Relaxed structures from a DFT study of Ag on Ru's site at the prismatic ⟨a⟩ edge dislocation in Ru (P63/mmc)

They can include metastable forms and reference structures, such as a clean host or a free molecule. Learned potentials proposed many of the starting structures, and made any amorphous part.

The defect in the dipole's cell (AgRu647), relaxed in PBEsol with the first 430 atoms held:
648
Lattice="36.5623 0 0 1.2785 27.9945 0 0 0 8.4954" pbc="T T T"
Ru 24.765 1.202 0.001
Ru 27.54 1.221 0.001
Ru 21.99 1.262 0.001
Ru 30.333 1.317 0.001
Ru 19.19 1.385 0.001
Ru 33.139 1.44 0.001
Ru 16.396 1.511 0.001
Ru 13.59 1.647 0.001
Ru 35.95 1.571 0.001
Ru 10.767 1.772 0.001
Ru 26.142 3.534 0.001
Ru 20.654 3.629 0.001
Ru 23.401 3.554 0.001
Ru 28.887 3.576 0.001
Ru 17.89 3.741 0.001
Ru 31.65 3.666 0.001
Ru 34.426 3.784 0.001
Ru 0.657 3.914 0.001
Ru 15.121 3.865 0.001
Ru 12.313 3.998 0.001
Ru 3.474 4.056 0.001
Ru 9.509 4.143 0.001
Ru 6.395 4.243 0.001
Ru 22.066 5.915 0.001
Ru 24.777 5.869 0.001
Ru 27.488 5.876 0.001
Ru 30.207 5.932 0.001
Ru 19.352 6 0.001
Ru 32.933 6.026 0.001
Ru 16.627 6.112 0.001
Ru 35.669 6.143 0.001
Ru 13.882 6.231 0.001
Ru 1.887 6.271 0.001
Ru 4.671 6.44 0
Ru 8.126 6.424 0.002
Ru 11.076 6.373 0.001
Ru 23.445 8.224 0.001
Ru 26.122 8.202 0.002
Ru 28.802 8.229 0.001
Ru 20.774 8.295 0.001
Ru 31.477 8.304 0.001
Ru 18.115 8.397 0.001
Ru 34.137 8.417 0.001
Ru 15.479 8.521 0.001
Ru 36.764 8.554 0.001
Ru 2.775 8.739 0.001
Ru 12.884 8.674 0.001
Ru 5.314 8.927 0
Ru 10.343 8.872 0.001
Ru 7.816 8.973 0
Ru 24.787 10.545 0.002
Ru 27.44 10.544 0.001
Ru 22.142 10.601 0.001
Ru 30.089 10.6 0.002
Ru 19.509 10.702 0.001
Ru 32.725 10.705 0.001
Ru 16.89 10.828 0.001
Ru 35.343 10.842 0.001
Ru 1.378 11.002 0.001
Ru 14.286 10.968 0.001
Ru 11.699 11.111 0
Ru 23.478 12.915 0.002
Ru 26.106 12.871 0.002
Ru 28.738 12.902 0.002
Ru 20.863 13.015 0.002
Ru 31.356 13.002 0.001
Ru 18.256 13.143 0.001
Ru 33.964 13.14 0.001
Ru 15.657 13.281 0.001
Ru 24.801 15.219 0.002
Ru 27.408 15.195 0.002
Ru 22.201 15.318 0.001
Ru 30.01 15.296 0.002
Ru 32.605 15.429 0.001
Ru 19.609 15.453 0.001
Ru 17.01 15.596 0.001
Ru 26.113 17.502 0.002
Ru 23.556 17.621 0.002
Ru 28.656 17.57 0.002
Ru 31.23 17.734 0.002
Ru 20.979 17.776 0.001
Ru 18.384 17.911 0.001
Ru 24.909 19.923 0.001
Ru 22.401 20.035 0.002
Ru 27.337 19.977 0.003
Ru 29.827 19.96 0.001
Ru 19.825 20.2 0.001
Ru 32.367 20.16 0.001
Ru 17.189 20.329 0.001
Ru 24.338 22.386 0.001
Ru 27.632 22.355 0.001
Ru 30.596 22.431 0.001
Ru 21.509 22.469 0.001
Ru 18.721 22.591 0.001
Ru 26.011 24.479 0.002
Ru 28.972 24.601 0.001
Ru 23.066 24.681 0.001
Ru 20.261 24.809 0.001
Ru 31.834 24.757 0.001
Ru 17.467 24.945 0.001
Ru 24.633 26.893 0.001
Ru 27.444 26.863 0.001
Ru 21.782 27.03 0.001
Ru 30.282 26.962 0.001
Ru 33.114 27.098 0.001
Ru 18.981 27.157 0.001
Ru 16.175 27.292 0.001
Ru 26.152 0.435 2.125
Ru 23.372 0.461 2.125
Ru 28.958 0.516 2.125
Ru 20.559 0.578 2.125
Ru 31.766 0.639 2.125
Ru 17.763 0.703 2.125
Ru 14.957 0.839 2.125
Ru 34.579 0.771 2.125
Ru 12.157 0.965 2.125
Ru 22.014 2.82 2.125
Ru 24.768 2.768 2.125
Ru 27.522 2.782 2.125
Ru 19.245 2.928 2.125
Ru 30.288 2.863 2.125
Ru 16.472 3.05 2.125
Ru 33.07 2.978 2.125
Ru 35.86 3.106 2.125
Ru 2.108 3.243 2.125
Ru 13.678 3.187 2.125
Ru 10.872 3.315 2.124
Ru 4.968 3.399 2.125
Ru 7.934 3.515 2.124
Ru 23.413 5.112 2.125
Ru 26.134 5.093 2.125
Ru 28.861 5.13 2.125
Ru 20.689 5.183 2.125
Ru 31.595 5.213 2.125
Ru 17.957 5.288 2.125
Ru 34.339 5.323 2.125
Ru 0.541 5.446 2.125
Ru 15.217 5.404 2.125
Ru 12.43 5.527 2.125
Ru 3.346 5.568 2.125
Ru 6.318 5.638 2.125
Ru 9.603 5.611 2.124
Ru 24.779 7.427 2.125
Ru 27.469 7.432 2.125
Ru 22.092 7.472 2.125
Ru 30.161 7.484 2.125
Ru 19.414 7.556 2.125
Ru 32.845 7.577 2.125
Ru 16.748 7.666 2.125
Ru 35.508 7.695 2.125
Ru 1.57 7.84 2.125
Ru 14.112 7.795 2.125
Ru 4.108 8.04 2.125
Ru 6.596 8.019 2.122
Ru 11.534 7.96 2.124
Ru 9.025 8.075 2.125
Ru 23.453 9.779 2.125
Ru 26.115 9.755 2.125
Ru 28.778 9.782 2.125
Ru 20.803 9.855 2.125
Ru 31.433 9.858 2.125
Ru 18.169 9.961 2.125
Ru 34.069 9.974 2.125
Ru 15.552 10.085 2.125
Ru 36.681 10.11 2.125
Ru 12.957 10.219 2.124
Ru 2.706 10.267 2.124
Ru 10.38 10.374 2.124
Ru 24.786 12.099 2.125
Ru 27.429 12.095 2.126
Ru 22.152 12.162 2.125
Ru 30.068 12.155 2.125
Ru 19.533 12.269 2.125
Ru 32.691 12.267 2.125
Ru 16.926 12.399 2.125
Ru 35.298 12.409 2.125
Ru 14.328 12.541 2.125
Ru 26.103 14.41 2.126
Ru 28.726 14.444 2.126
Ru 23.483 14.462 2.125
Ru 20.877 14.573 2.125
Ru 31.336 14.554 2.125
Ru 18.28 14.714 2.125
Ru 33.936 14.703 2.125
Ru 15.679 14.852 2.125
Ru 27.396 16.73 2.126
Ru 24.816 16.764 2.125
Ru 29.973 16.85 2.126
Ru 22.238 16.884 2.125
Ru 19.65 17.027 2.125
Ru 32.559 16.998 2.125
Ru 17.046 17.167 2.125
Ru 26.119 19.024 2.126
Ru 23.592 19.123 2.125
Ru 28.622 19.073 2.126
Ru 21.052 19.321 2.125
Ru 31.161 19.262 2.125
Ru 18.457 19.474 2.125
Ru 22.864 21.622 2.125
Ru 25.816 21.575 2.124
Ru 29.276 21.558 2.126
Ru 32.054 21.729 2.125
Ru 20.056 21.765 2.125
Ru 17.312 21.883 2.125
Ru 27.551 23.753 2.124
Ru 24.431 23.853 2.125
Ru 30.466 23.945 2.125
Ru 21.627 23.997 2.125
Ru 18.818 24.131 2.125
Ru 26.044 26.086 2.125
Ru 23.173 26.223 2.125
Ru 28.871 26.155 2.125
Ru 20.35 26.348 2.125
Ru 31.738 26.294 2.125
Ru 17.544 26.485 2.125
Ru 24.765 1.202 4.249
Ru 27.54 1.221 4.249
Ru 21.99 1.262 4.249
Ru 30.333 1.317 4.249
Ru 19.19 1.385 4.249
Ru 33.139 1.44 4.249
Ru 16.396 1.511 4.249
Ru 13.59 1.647 4.249
Ru 35.95 1.571 4.249
Ru 10.767 1.772 4.249
Ru 26.142 3.534 4.249
Ru 20.654 3.629 4.249
Ru 23.401 3.554 4.249
Ru 28.887 3.576 4.249
Ru 17.89 3.741 4.249
Ru 31.65 3.666 4.249
Ru 34.426 3.784 4.249
Ru 0.657 3.914 4.249
Ru 15.121 3.864 4.249
Ru 12.313 3.998 4.249
Ru 3.474 4.056 4.248
Ru 9.509 4.143 4.249
Ru 6.395 4.243 4.249
Ru 22.066 5.915 4.249
Ru 24.777 5.869 4.249
Ru 27.488 5.876 4.249
Ru 30.207 5.932 4.249
Ru 19.352 6 4.249
Ru 32.933 6.026 4.249
Ru 16.627 6.112 4.249
Ru 35.669 6.143 4.249
Ru 13.882 6.231 4.248
Ru 1.887 6.271 4.248
Ru 4.671 6.439 4.248
Ru 8.126 6.424 4.25
Ru 11.076 6.373 4.249
Ru 23.445 8.224 4.249
Ru 26.122 8.202 4.249
Ru 28.802 8.229 4.249
Ru 20.774 8.295 4.249
Ru 31.477 8.304 4.249
Ru 18.115 8.397 4.249
Ru 34.137 8.417 4.249
Ru 15.479 8.521 4.249
Ru 36.764 8.554 4.249
Ru 2.775 8.739 4.248
Ru 12.884 8.674 4.248
Ru 5.314 8.927 4.248
Ru 10.343 8.872 4.249
Ru 7.816 8.973 4.247
Ru 24.787 10.545 4.249
Ru 27.44 10.544 4.249
Ru 22.142 10.601 4.249
Ru 30.089 10.6 4.249
Ru 19.509 10.702 4.249
Ru 32.725 10.705 4.249
Ru 16.89 10.828 4.249
Ru 35.343 10.842 4.249
Ru 1.378 11.002 4.248
Ru 14.286 10.968 4.249
Ru 11.699 11.111 4.248
Ru 23.478 12.915 4.249
Ru 26.106 12.871 4.249
Ru 28.738 12.902 4.249
Ru 20.863 13.015 4.249
Ru 31.356 13.002 4.249
Ru 18.256 13.143 4.249
Ru 33.964 13.14 4.249
Ru 15.657 13.281 4.249
Ru 24.801 15.219 4.25
Ru 27.408 15.195 4.249
Ru 22.201 15.318 4.249
Ru 30.01 15.296 4.249
Ru 32.605 15.429 4.249
Ru 19.609 15.453 4.249
Ru 17.01 15.596 4.249
Ru 26.113 17.502 4.25
Ru 23.556 17.621 4.249
Ru 28.656 17.57 4.25
Ru 31.23 17.734 4.249
Ru 20.979 17.776 4.249
Ru 18.384 17.911 4.249
Ru 24.909 19.923 4.249
Ru 22.401 20.035 4.249
Ru 29.827 19.96 4.249
Ru 19.825 20.2 4.249
Ru 32.367 20.16 4.249
Ru 17.189 20.329 4.249
Ru 24.338 22.386 4.249
Ru 27.632 22.355 4.248
Ru 30.596 22.431 4.249
Ru 21.509 22.469 4.249
Ru 18.721 22.591 4.249
Ru 26.011 24.479 4.25
Ru 28.972 24.601 4.249
Ru 23.066 24.681 4.249
Ru 20.261 24.809 4.249
Ru 31.834 24.757 4.249
Ru 17.467 24.945 4.249
Ru 24.633 26.893 4.249
Ru 27.444 26.863 4.249
Ru 21.782 27.03 4.249
Ru 30.282 26.962 4.249
Ru 33.114 27.098 4.249
Ru 18.981 27.157 4.249
Ru 16.175 27.292 4.249
Ru 27.337 19.977 4.251
Ru 26.152 0.435 6.373
Ru 23.372 0.461 6.373
Ru 28.958 0.516 6.373
Ru 20.559 0.578 6.373
Ru 31.766 0.639 6.373
Ru 17.763 0.703 6.373
Ru 14.957 0.839 6.372
Ru 34.579 0.771 6.373
Ru 12.157 0.965 6.373
Ru 22.014 2.82 6.373
Ru 24.768 2.768 6.373
Ru 27.522 2.782 6.373
Ru 19.245 2.928 6.373
Ru 30.288 2.863 6.373
Ru 16.472 3.05 6.373
Ru 33.07 2.978 6.373
Ru 35.86 3.106 6.372
Ru 2.108 3.243 6.372
Ru 13.678 3.187 6.373
Ru 10.872 3.315 6.372
Ru 4.968 3.399 6.372
Ru 7.934 3.515 6.372
Ru 23.413 5.112 6.373
Ru 26.134 5.093 6.373
Ru 28.861 5.13 6.373
Ru 20.689 5.183 6.373
Ru 31.595 5.213 6.373
Ru 17.957 5.288 6.373
Ru 34.339 5.323 6.372
Ru 0.541 5.446 6.372
Ru 15.217 5.404 6.373
Ru 12.43 5.527 6.373
Ru 3.346 5.568 6.373
Ru 6.318 5.638 6.373
Ru 9.602 5.611 6.372
Ru 24.779 7.427 6.373
Ru 27.469 7.432 6.373
Ru 22.092 7.472 6.373
Ru 30.161 7.484 6.373
Ru 19.414 7.556 6.373
Ru 32.845 7.577 6.372
Ru 16.748 7.666 6.373
Ru 35.508 7.695 6.373
Ru 1.57 7.84 6.373
Ru 14.112 7.795 6.372
Ru 4.108 8.04 6.372
Ru 6.596 8.019 6.37
Ru 11.534 7.96 6.372
Ru 9.025 8.075 6.372
Ru 23.453 9.779 6.373
Ru 26.115 9.755 6.373
Ru 28.778 9.782 6.373
Ru 20.803 9.855 6.373
Ru 31.433 9.858 6.373
Ru 18.169 9.961 6.373
Ru 34.069 9.974 6.373
Ru 15.552 10.085 6.372
Ru 36.681 10.11 6.372
Ru 12.957 10.219 6.372
Ru 2.706 10.267 6.372
Ru 10.38 10.374 6.372
Ru 24.786 12.099 6.373
Ru 27.429 12.095 6.373
Ru 22.152 12.162 6.373
Ru 30.068 12.155 6.373
Ru 19.533 12.269 6.373
Ru 32.691 12.267 6.373
Ru 16.926 12.399 6.372
Ru 35.298 12.409 6.372
Ru 14.328 12.541 6.372
Ru 26.103 14.41 6.373
Ru 28.726 14.444 6.373
Ru 23.483 14.462 6.373
Ru 20.877 14.573 6.373
Ru 31.336 14.554 6.373
Ru 18.28 14.714 6.372
Ru 33.936 14.703 6.373
Ru 15.679 14.852 6.372
Ru 27.396 16.73 6.373
Ru 24.816 16.764 6.373
Ru 29.973 16.85 6.373
Ru 22.238 16.884 6.373
Ru 19.65 17.027 6.373
Ru 32.559 16.998 6.373
Ru 17.046 17.167 6.372
Ru 26.119 19.024 6.374
Ru 23.592 19.123 6.373
Ru 28.622 19.073 6.373
Ru 21.052 19.321 6.373
Ru 31.161 19.262 6.373
Ru 18.457 19.474 6.373
Ru 22.864 21.622 6.372
Ru 25.816 21.575 6.371
Ru 29.276 21.558 6.373
Ru 32.054 21.729 6.372
Ru 20.056 21.765 6.373
Ru 17.312 21.883 6.372
Ru 27.551 23.753 6.372
Ru 24.431 23.853 6.372
Ru 30.466 23.945 6.373
Ru 21.627 23.997 6.372
Ru 18.818 24.131 6.372
Ru 26.044 26.086 6.373
Ru 23.173 26.223 6.373
Ru 28.871 26.155 6.373
Ru 20.35 26.348 6.372
Ru 31.738 26.294 6.373
Ru 17.544 26.485 6.372
Ru 2.202 1.707 0.001
Ru 5.069 1.846 0.001
Ru 7.898 1.91 0.001
Ru 3.964 11.149 0
Ru 9.12 11.231 0.001
Ru 6.54 11.267 0
Ru 36.562 13.296 0.001
Ru 2.599 13.442 0.001
Ru 13.06 13.421 0.001
Ru 10.455 13.53 0.001
Ru 5.21 13.55 0.001
Ru 7.835 13.584 0.001
Ru 35.199 15.589 0.001
Ru 1.244 15.729 0.001
Ru 14.404 15.725 0.001
Ru 3.866 15.84 0.002
Ru 11.786 15.83 0.001
Ru 6.507 15.901 0.001
Ru 9.153 15.893 0.001
Ru 33.816 17.889 0.001
Ru 15.769 18.033 0.001
Ru 36.427 18.024 0.002
Ru 2.498 18.136 0.002
Ru 13.136 18.139 0.002
Ru 5.152 18.203 0.002
Ru 7.828 18.229 0.002
Ru 10.489 18.213 0.002
Ru 34.988 20.303 0.002
Ru 1.087 20.422 0.002
Ru 14.527 20.438 0.002
Ru 3.763 20.512 0.002
Ru 11.849 20.523 0.002
Ru 6.467 20.567 0.002
Ru 9.171 20.568 0.002
Ru 33.399 22.553 0.002
Ru 15.982 22.707 0.001
Ru 36.158 22.677 0.002
Ru 2.343 22.786 0.002
Ru 13.253 22.813 0.002
Ru 5.067 22.88 0.002
Ru 7.812 22.917 0.002
Ru 10.525 22.883 0.002
Ru 34.641 24.894 0.002
Ru 37.428 25.023 0.002
Ru 3.647 25.14 0.002
Ru 14.695 25.067 0.001
Ru 6.416 25.222 0.002
Ru 9.174 25.233 0.002
Ru 11.928 25.177 0.002
Ru 35.923 27.229 0.002
Ru 2.17 27.363 0.002
Ru 13.38 27.417 0.002
Ru 4.98 27.486 0.002
Ru 10.57 27.537 0.001
Ru 7.788 27.565 0.002
Ru 0.826 0.904 2.125
Ru 3.658 1.039 2.125
Ru 6.498 1.137 2.125
Ru 9.308 1.104 2.125
Ru 5.28 10.429 2.124
Ru 7.822 10.494 2.124
Ru 1.33 12.569 2.124
Ru 3.926 12.703 2.125
Ru 11.736 12.676 2.124
Ru 6.529 12.801 2.125
Ru 9.136 12.776 2.125
Ru 36.533 14.857 2.125
Ru 2.579 14.993 2.127
Ru 13.074 14.979 2.124
Ru 5.198 15.093 2.123
Ru 7.83 15.123 2.123
Ru 10.458 15.077 2.126
Ru 35.154 17.156 2.125
Ru 1.206 17.29 2.126
Ru 14.429 17.292 2.124
Ru 3.843 17.392 2.123
Ru 9.153 17.445 2.122
Ru 11.799 17.391 2.126
Ru 6.496 17.453 2.123
Ru 33.733 19.444 2.125
Ru 15.824 19.597 2.125
Ru 36.359 19.583 2.127
Ru 2.452 19.692 2.123
Ru 13.166 19.7 2.127
Ru 5.12 19.759 2.08
Ru 7.829 19.785 2.079
Ru 10.5 19.77 2.123
Ru 34.831 21.855 2.126
Ru 1.003 21.973 2.124
Ru 14.587 21.994 2.126
Ru 3.731 22.065 2.124
Ru 6.449 22.143 2.078
Ru 9.159 22.125 2.123
Ru 11.874 22.082 2.124
Ru 33.283 24.086 2.125
Ru 36.074 24.215 2.126
Ru 2.287 24.334 2.124
Ru 16.049 24.254 2.125
Ru 5.046 24.43 2.123
Ru 10.539 24.443 2.124
Ru 13.286 24.366 2.126
Ru 7.801 24.472 2.123
Ru 34.552 26.429 2.125
Ru 14.749 26.61 2.125
Ru 37.362 26.559 2.126
Ru 3.603 26.684 2.128
Ru 11.95 26.733 2.126
Ru 6.399 26.783 2.127
Ru 9.177 26.796 2.127
Ru 2.203 1.706 4.249
Ru 5.069 1.844 4.249
Ru 7.897 1.91 4.249
Ru 3.964 11.15 4.248
Ru 9.12 11.231 4.248
Ru 6.54 11.268 4.248
Ru 36.562 13.297 4.249
Ru 2.598 13.439 4.249
Ru 13.06 13.422 4.248
Ru 10.455 13.528 4.249
Ru 5.208 13.552 4.248
Ru 7.836 13.585 4.248
Ru 35.2 15.59 4.249
Ru 1.243 15.728 4.249
Ru 14.403 15.726 4.249
Ru 11.786 15.829 4.249
Ru 3.872 15.854 4.25
Ru 6.507 15.897 4.249
Ru 9.147 15.907 4.249
Ru 33.817 17.889 4.249
Ru 15.768 18.034 4.249
Ru 36.426 18.022 4.249
Ru 2.5 18.138 4.25
Ru 13.137 18.138 4.249
Ru 5.139 18.181 4.25
Ru 7.841 18.208 4.249
Ru 10.487 18.215 4.249
Ru 34.986 20.304 4.25
Ru 1.102 20.421 4.25
Ru 14.529 20.438 4.249
Ru 11.834 20.523 4.25
Ru 9.197 20.565 4.25
Ru 33.4 22.553 4.249
Ru 15.981 22.707 4.249
Ru 36.158 22.676 4.25
Ru 13.253 22.811 4.249
Ru 10.526 22.885 4.25
Ru 34.642 24.894 4.249
Ru 37.428 25.023 4.25
Ru 14.693 25.067 4.249
Ru 6.416 25.217 4.25
Ru 9.163 25.222 4.25
Ru 11.927 25.177 4.25
Ru 35.924 27.228 4.249
Ru 2.168 27.363 4.25
Ru 13.379 27.417 4.249
Ru 4.98 27.487 4.25
Ru 10.572 27.538 4.249
Ru 7.788 27.566 4.25
Ru 3.737 20.509 4.25
Ag 6.468 20.57 4.25
Ru 2.341 22.788 4.25
Ru 5.053 22.902 4.25
Ru 7.826 22.941 4.251
Ru 3.658 25.131 4.25
Ru 0.826 0.904 6.373
Ru 3.658 1.039 6.373
Ru 6.498 1.136 6.374
Ru 9.308 1.104 6.373
Ru 5.28 10.429 6.372
Ru 7.822 10.494 6.372
Ru 1.33 12.569 6.373
Ru 3.926 12.703 6.372
Ru 11.736 12.676 6.372
Ru 6.529 12.801 6.372
Ru 9.136 12.776 6.371
Ru 36.533 14.858 6.373
Ru 2.579 14.993 6.371
Ru 13.074 14.979 6.373
Ru 5.198 15.093 6.375
Ru 7.83 15.123 6.375
Ru 10.458 15.077 6.371
Ru 35.154 17.156 6.374
Ru 1.207 17.29 6.373
Ru 14.429 17.292 6.373
Ru 3.843 17.392 6.376
Ru 9.153 17.445 6.376
Ru 11.8 17.391 6.372
Ru 6.497 17.453 6.376
Ru 33.733 19.445 6.373
Ru 15.824 19.597 6.373
Ru 36.359 19.582 6.372
Ru 2.453 19.692 6.377
Ru 13.166 19.7 6.371
Ru 5.12 19.758 6.421
Ru 7.83 19.784 6.421
Ru 10.5 19.77 6.377
Ru 34.831 21.855 6.373
Ru 1.003 21.973 6.375
Ru 14.587 21.994 6.372
Ru 3.731 22.064 6.377
Ru 6.449 22.142 6.422
Ru 9.159 22.125 6.377
Ru 11.874 22.082 6.375
Ru 33.283 24.086 6.373
Ru 36.074 24.215 6.373
Ru 2.287 24.334 6.376
Ru 16.049 24.254 6.373
Ru 5.046 24.429 6.377
Ru 10.539 24.443 6.376
Ru 13.286 24.366 6.373
Ru 7.8 24.471 6.378
Ru 34.552 26.429 6.373
Ru 14.749 26.61 6.373
Ru 37.362 26.559 6.373
Ru 3.603 26.684 6.372
Ru 11.95 26.733 6.373
Ru 6.399 26.783 6.373
Ru 9.176 26.796 6.372

The host alone in the perfect supercell (Ru256), relaxed in PBEsol:
256
Lattice="21.528 0 0 10.764 18.6438 0 0 0 8.4954" pbc="T T T"
Ru 2.689 1.552 0
Ru 5.38 1.552 0
Ru 8.071 1.552 0
Ru 10.762 1.552 0
Ru 13.453 1.552 0
Ru 16.144 1.552 0
Ru 18.835 1.552 0
Ru 21.526 1.552 0
Ru 4.035 3.883 0
Ru 6.726 3.883 0
Ru 9.417 3.883 0
Ru 12.108 3.883 0
Ru 14.799 3.883 0
Ru 17.49 3.883 0
Ru 20.181 3.883 0
Ru 22.872 3.883 0
Ru 5.38 6.213 0
Ru 8.071 6.213 0
Ru 10.762 6.213 0
Ru 13.453 6.213 0
Ru 16.144 6.213 0
Ru 18.835 6.213 0
Ru 21.526 6.213 0
Ru 24.217 6.213 0
Ru 6.726 8.544 0
Ru 9.417 8.544 0
Ru 12.108 8.544 0
Ru 14.799 8.544 0
Ru 17.49 8.544 0
Ru 20.181 8.544 0
Ru 22.872 8.544 0
Ru 25.563 8.544 0
Ru 8.071 10.874 0
Ru 10.762 10.874 0
Ru 13.453 10.874 0
Ru 16.144 10.874 0
Ru 18.835 10.874 0
Ru 21.526 10.874 0
Ru 24.217 10.874 0
Ru 26.908 10.874 0
Ru 9.417 13.205 0
Ru 12.108 13.205 0
Ru 14.799 13.205 0
Ru 17.49 13.205 0
Ru 20.181 13.205 0
Ru 22.872 13.205 0
Ru 25.563 13.205 0
Ru 28.254 13.205 0
Ru 10.762 15.535 0
Ru 13.453 15.535 0
Ru 16.144 15.535 0
Ru 18.835 15.535 0
Ru 21.526 15.535 0
Ru 24.217 15.535 0
Ru 26.908 15.535 0
Ru 29.599 15.535 0
Ru 12.108 17.866 0
Ru 14.799 17.866 0
Ru 17.49 17.866 0
Ru 20.181 17.866 0
Ru 22.872 17.866 0
Ru 25.563 17.866 0
Ru 28.254 17.866 0
Ru 30.945 17.866 0
Ru 1.347 0.778 2.124
Ru 4.038 0.778 2.124
Ru 6.729 0.778 2.124
Ru 9.42 0.778 2.124
Ru 12.111 0.778 2.124
Ru 14.802 0.778 2.124
Ru 17.493 0.778 2.124
Ru 20.184 0.778 2.124
Ru 2.693 3.108 2.124
Ru 5.384 3.108 2.124
Ru 8.075 3.108 2.124
Ru 10.766 3.108 2.124
Ru 13.457 3.108 2.124
Ru 16.148 3.108 2.124
Ru 18.839 3.108 2.124
Ru 21.53 3.108 2.124
Ru 4.038 5.439 2.124
Ru 6.729 5.439 2.124
Ru 9.42 5.439 2.124
Ru 12.111 5.439 2.124
Ru 14.802 5.439 2.124
Ru 17.493 5.439 2.124
Ru 20.184 5.439 2.124
Ru 22.875 5.439 2.124
Ru 5.384 7.769 2.124
Ru 8.075 7.769 2.124
Ru 10.766 7.769 2.124
Ru 13.457 7.769 2.124
Ru 16.148 7.769 2.124
Ru 18.839 7.769 2.124
Ru 21.53 7.769 2.124
Ru 24.221 7.769 2.124
Ru 6.729 10.1 2.124
Ru 9.42 10.1 2.124
Ru 12.111 10.1 2.124
Ru 14.802 10.1 2.124
Ru 17.493 10.1 2.124
Ru 20.184 10.1 2.124
Ru 22.875 10.1 2.124
Ru 25.566 10.1 2.124
Ru 8.075 12.43 2.124
Ru 10.766 12.43 2.124
Ru 13.457 12.43 2.124
Ru 16.148 12.43 2.124
Ru 18.839 12.43 2.124
Ru 21.53 12.43 2.124
Ru 24.221 12.43 2.124
Ru 26.912 12.43 2.124
Ru 9.42 14.761 2.124
Ru 12.111 14.761 2.124
Ru 14.802 14.761 2.124
Ru 17.493 14.761 2.124
Ru 20.184 14.761 2.124
Ru 22.875 14.761 2.124
Ru 25.566 14.761 2.124
Ru 28.257 14.761 2.124
Ru 10.766 17.091 2.124
Ru 13.457 17.091 2.124
Ru 16.148 17.091 2.124
Ru 18.839 17.091 2.124
Ru 21.53 17.091 2.124
Ru 24.221 17.091 2.124
Ru 26.912 17.091 2.124
Ru 29.603 17.091 2.124
Ru 2.689 1.552 4.248
Ru 5.38 1.552 4.248
Ru 8.071 1.552 4.248
Ru 10.762 1.552 4.248
Ru 13.453 1.552 4.248
Ru 16.144 1.552 4.248
Ru 18.835 1.552 4.248
Ru 21.526 1.552 4.248
Ru 4.035 3.883 4.248
Ru 6.726 3.883 4.248
Ru 9.417 3.883 4.248
Ru 12.108 3.883 4.248
Ru 14.799 3.883 4.248
Ru 17.49 3.883 4.248
Ru 20.181 3.883 4.248
Ru 22.872 3.883 4.248
Ru 5.38 6.213 4.248
Ru 8.071 6.213 4.248
Ru 10.762 6.213 4.248
Ru 13.453 6.213 4.248
Ru 16.144 6.213 4.248
Ru 18.835 6.213 4.248
Ru 21.526 6.213 4.248
Ru 24.217 6.213 4.248
Ru 6.726 8.544 4.248
Ru 9.417 8.544 4.248
Ru 12.108 8.544 4.248
Ru 14.799 8.544 4.248
Ru 17.49 8.544 4.248
Ru 20.181 8.544 4.248
Ru 22.872 8.544 4.248
Ru 25.563 8.544 4.248
Ru 8.071 10.874 4.248
Ru 10.762 10.874 4.248
Ru 13.453 10.874 4.248
Ru 16.144 10.874 4.248
Ru 18.835 10.874 4.248
Ru 21.526 10.874 4.248
Ru 24.217 10.874 4.248
Ru 26.908 10.874 4.248
Ru 9.417 13.205 4.248
Ru 12.108 13.205 4.248
Ru 14.799 13.205 4.248
Ru 17.49 13.205 4.248
Ru 20.181 13.205 4.248
Ru 22.872 13.205 4.248
Ru 25.563 13.205 4.248
Ru 28.254 13.205 4.248
Ru 10.762 15.535 4.248
Ru 13.453 15.535 4.248
Ru 16.144 15.535 4.248
Ru 18.835 15.535 4.248
Ru 21.526 15.535 4.248
Ru 24.217 15.535 4.248
Ru 26.908 15.535 4.248
Ru 29.599 15.535 4.248
Ru 12.108 17.866 4.248
Ru 14.799 17.866 4.248
Ru 17.49 17.866 4.248
Ru 20.181 17.866 4.248
Ru 22.872 17.866 4.248
Ru 25.563 17.866 4.248
Ru 28.254 17.866 4.248
Ru 30.945 17.866 4.248
Ru 1.347 0.778 6.372
Ru 4.038 0.778 6.372
Ru 6.729 0.778 6.372
Ru 9.42 0.778 6.372
Ru 12.111 0.778 6.372
Ru 14.802 0.778 6.372
Ru 17.493 0.778 6.372
Ru 20.184 0.778 6.372
Ru 2.693 3.108 6.372
Ru 5.384 3.108 6.372
Ru 8.075 3.108 6.372
Ru 10.766 3.108 6.372
Ru 13.457 3.108 6.372
Ru 16.148 3.108 6.372
Ru 18.839 3.108 6.372
Ru 21.53 3.108 6.372
Ru 4.038 5.439 6.372
Ru 6.729 5.439 6.372
Ru 9.42 5.439 6.372
Ru 12.111 5.439 6.372
Ru 14.802 5.439 6.372
Ru 17.493 5.439 6.372
Ru 20.184 5.439 6.372
Ru 22.875 5.439 6.372
Ru 5.384 7.769 6.372
Ru 8.075 7.769 6.372
Ru 10.766 7.769 6.372
Ru 13.457 7.769 6.372
Ru 16.148 7.769 6.372
Ru 18.839 7.769 6.372
Ru 21.53 7.769 6.372
Ru 24.221 7.769 6.372
Ru 6.729 10.1 6.372
Ru 9.42 10.1 6.372
Ru 12.111 10.1 6.372
Ru 14.802 10.1 6.372
Ru 17.493 10.1 6.372
Ru 20.184 10.1 6.372
Ru 22.875 10.1 6.372
Ru 25.566 10.1 6.372
Ru 8.075 12.43 6.372
Ru 10.766 12.43 6.372
Ru 13.457 12.43 6.372
Ru 16.148 12.43 6.372
Ru 18.839 12.43 6.372
Ru 21.53 12.43 6.372
Ru 24.221 12.43 6.372
Ru 26.912 12.43 6.372
Ru 9.42 14.761 6.372
Ru 12.111 14.761 6.372
Ru 14.802 14.761 6.372
Ru 17.493 14.761 6.372
Ru 20.184 14.761 6.372
Ru 22.875 14.761 6.372
Ru 25.566 14.761 6.372
Ru 28.257 14.761 6.372
Ru 10.766 17.091 6.372
Ru 13.457 17.091 6.372
Ru 16.148 17.091 6.372
Ru 18.839 17.091 6.372
Ru 21.53 17.091 6.372
Ru 24.221 17.091 6.372
Ru 26.912 17.091 6.372
Ru 29.603 17.091 6.372
